Relaxed structures: TiAl(101) on Sr-ended SrHfO3(101) (orthorhombic perovskite structure)

The metal film is strained to fit the substrate, and the learned potential PET-MAD placed it. DFT then relaxed the substrate's upper half and the film's two nearest planes, with the rest of the film rigid.

The substrate's slab alone (24 Hf, 72 O and 24 Sr atoms), relaxed in r2SCAN+rVV10:
120
Lattice="-8.1563 8.1393 0 -8.1563 -8.1393 0 0 0 31.4656" pbc="T T F"
O -6.122 -6.101 5.5
O -6.122 2.038 5.5
O -10.022 -2.032 5.634
O -10.022 6.107 5.634
O -12.189 -4.011 5.71
O -4.033 -4.011 5.71
O -12.189 -0.052 5.711
O -4.033 -0.052 5.711
Hf -6.05 -4.127 5.914
Hf -10.172 -4.036 5.939
Hf -10.172 -0.028 5.94
Hf -2.015 -0.028 5.94
Hf -14.206 0.064 5.914
Hf -6.05 0.064 5.914
Hf -6.05 4.012 5.914
Hf -10.172 4.103 5.939
O -8.111 -8.092 6.132
O -10.167 -6.102 6.119
O -8.111 -4.111 6.132
O -6.13 -2.032 6.062
O -8.111 0.047 6.132
O -10.167 2.037 6.119
O -8.111 4.029 6.132
O -6.13 6.108 6.062
Sr -12.261 -2.033 7.646
Sr -4.105 -2.033 7.646
Sr -8.143 -2.033 7.68
Sr -8.143 6.106 7.68
Sr -8.049 -6.101 7.774
O -5.843 -4.383 7.849
O -14 0.319 7.849
O -5.844 0.319 7.849
Sr -8.049 2.038 7.774
O -5.843 3.756 7.849
O -10.411 -3.78 7.866
O -10.41 -0.288 7.866
O -2.254 -0.288 7.866
Sr -12.064 2.037 7.86
Sr -3.907 2.037 7.86
O -10.411 4.36 7.866
O -9.921 -6.104 9.518
O -9.921 2.035 9.518
O -13.878 -2.034 9.631
O -5.722 -2.034 9.631
O -8.105 -3.754 9.659
O -8.106 -0.316 9.66
O -8.105 4.385 9.659
O -8.106 7.824 9.66
Hf -10.134 -4.076 9.923
Hf -6.074 -4.074 9.915
Hf -14.231 0.005 9.916
Hf -10.134 0.008 9.923
Hf -6.075 0.005 9.916
Hf -1.977 0.008 9.923
Hf -10.134 4.063 9.923
Hf -6.074 4.066 9.915
O -6.416 -6.104 10.115
O -6.416 2.035 10.115
O -10.372 -2.035 10.237
O -2.215 -2.035 10.237
O -12.185 0.301 10.154
O -4.029 0.302 10.154
O -12.185 3.768 10.154
O -4.029 3.768 10.154
Sr -12.3 -2.034 11.825
Sr -8.174 -2.035 11.783
Sr -4.144 -2.034 11.825
Sr -8.174 6.105 11.783
O -9.904 -4.384 11.933
O -6.29 -3.768 11.94
O -14.447 -0.301 11.941
O -6.291 -0.301 11.941
O -9.904 0.316 11.933
O -1.747 0.316 11.933
O -9.904 3.755 11.933
O -6.29 4.372 11.94
Sr -12.066 2.035 11.977
Sr -3.909 2.035 11.977
Sr -8.016 -6.104 12.051
Sr -8.016 2.035 12.051
O -9.741 -2.034 13.735
O -13.914 2.036 13.694
O -5.757 2.035 13.694
O -9.741 6.105 13.735
O -12.177 -3.692 13.787
O -4.02 -3.692 13.787
O -12.176 -0.376 13.787
O -4.02 -0.376 13.787
Hf -10.142 -4.082 14.013
Hf -6.056 -4.048 14.027
Hf -14.213 -0.021 14.027
Hf -10.142 0.013 14.013
Hf -6.056 -0.021 14.027
Hf -1.986 0.013 14.013
Hf -10.142 4.058 14.013
Hf -6.056 4.092 14.027
O -8.094 -7.766 14.178
O -8.094 -4.441 14.178
O -8.094 0.373 14.178
O -10.564 2.035 14.175
O -2.408 2.035 14.175
O -8.094 3.698 14.178
O -6.368 -2.034 14.372
O -6.368 6.105 14.372
Sr -12.159 -2.034 15.809
Sr -8.392 -2.034 15.838
Sr -4.003 -2.034 15.809
Sr -8.392 6.105 15.838
Sr -12.252 2.036 15.936
Sr -4.096 2.036 15.936
Sr -7.787 -6.104 15.951
O -5.875 -4.416 16.026
O -10.268 -3.737 16.007
O -10.268 -0.331 16.007
O -2.112 -0.331 16.007
O -14.031 0.348 16.026
O -5.875 0.348 16.026
Sr -7.787 2.035 15.951
O -5.875 3.724 16.026
O -10.268 4.402 16.007

The strained film alone (40 Al and 40 Ti atoms), relaxed in r2SCAN+rVV10:
80
Lattice="-8.1563 8.1393 0 -8.1563 -8.1393 0 0 0 31.4656" pbc="T T F"
Al -6.92 -4.62 18.091
Al -9.367 -3.806 18.091
Al -11.814 -2.992 18.091
Al -2.842 -0.55 18.091
Al -5.289 0.264 18.091
Al -7.736 1.078 18.091
Al -10.183 1.892 18.091
Al -12.63 2.706 18.091
Al -6.104 5.961 18.091
Al -8.551 6.775 18.091
Ti -8.961 -6.66 18.266
Ti -4.883 -2.591 18.266
Ti -7.33 -1.777 18.266
Ti -9.777 -0.963 18.266
Ti -12.224 -0.149 18.266
Ti -14.671 0.665 18.266
Ti -3.252 2.293 18.266
Ti -5.699 3.107 18.266
Ti -8.146 3.921 18.266
Ti -10.593 4.735 18.266
Al -8.05 -8.004 20.536
Al -3.972 -3.935 20.536
Al -6.418 -3.121 20.536
Al -8.865 -2.307 20.536
Al -11.312 -1.493 20.536
Al -13.759 -0.679 20.536
Al -2.34 0.949 20.536
Al -4.787 1.763 20.536
Al -7.234 2.577 20.536
Al -9.681 3.391 20.536
Ti -6.009 -5.965 20.564
Ti -8.456 -5.151 20.564
Ti -10.903 -4.337 20.564
Ti -1.931 -1.895 20.564
Ti -4.378 -1.081 20.564
Ti -6.824 -0.267 20.564
Ti -9.271 0.547 20.564
Ti -11.718 1.36 20.564
Ti -5.193 4.616 20.564
Ti -7.64 5.43 20.564
Al -7.534 -6.463 22.884
Al -9.98 -5.649 22.884
Ti -5.495 -4.428 22.884
Ti -7.941 -3.614 22.884
Ti -10.388 -2.8 22.884
Al -3.455 -2.393 22.884
Ti -12.835 -1.986 22.884
Al -5.902 -1.579 22.884
Al -8.349 -0.765 22.884
Ti -1.416 -0.359 22.884
Al -10.796 0.048 22.884
Ti -3.863 0.455 22.884
Al -13.243 0.862 22.884
Ti -6.31 1.269 22.884
Ti -8.757 2.083 22.884
Ti -11.204 2.897 22.884
Al -4.271 3.304 22.884
Al -6.718 4.118 22.884
Al -9.165 4.932 22.884
Ti -7.126 6.967 22.884
Ti -9.045 -6.917 25.191
Al -7.006 -4.883 25.191
Al -9.453 -4.069 25.191
Al -11.899 -3.255 25.191
Ti -4.967 -2.848 25.191
Ti -7.414 -2.034 25.191
Ti -9.86 -1.22 25.191
Al -2.927 -0.813 25.191
Ti -12.307 -0.406 25.191
Al -5.374 0.001 25.191
Ti -14.754 0.408 25.191
Al -7.821 0.815 25.191
Al -10.268 1.629 25.191
Ti -3.335 2.036 25.191
Al -12.715 2.443 25.191
Ti -5.782 2.85 25.191
Ti -8.229 3.664 25.191
Ti -10.676 4.478 25.191
Al -6.19 5.698 25.191
Al -8.637 6.512 25.191
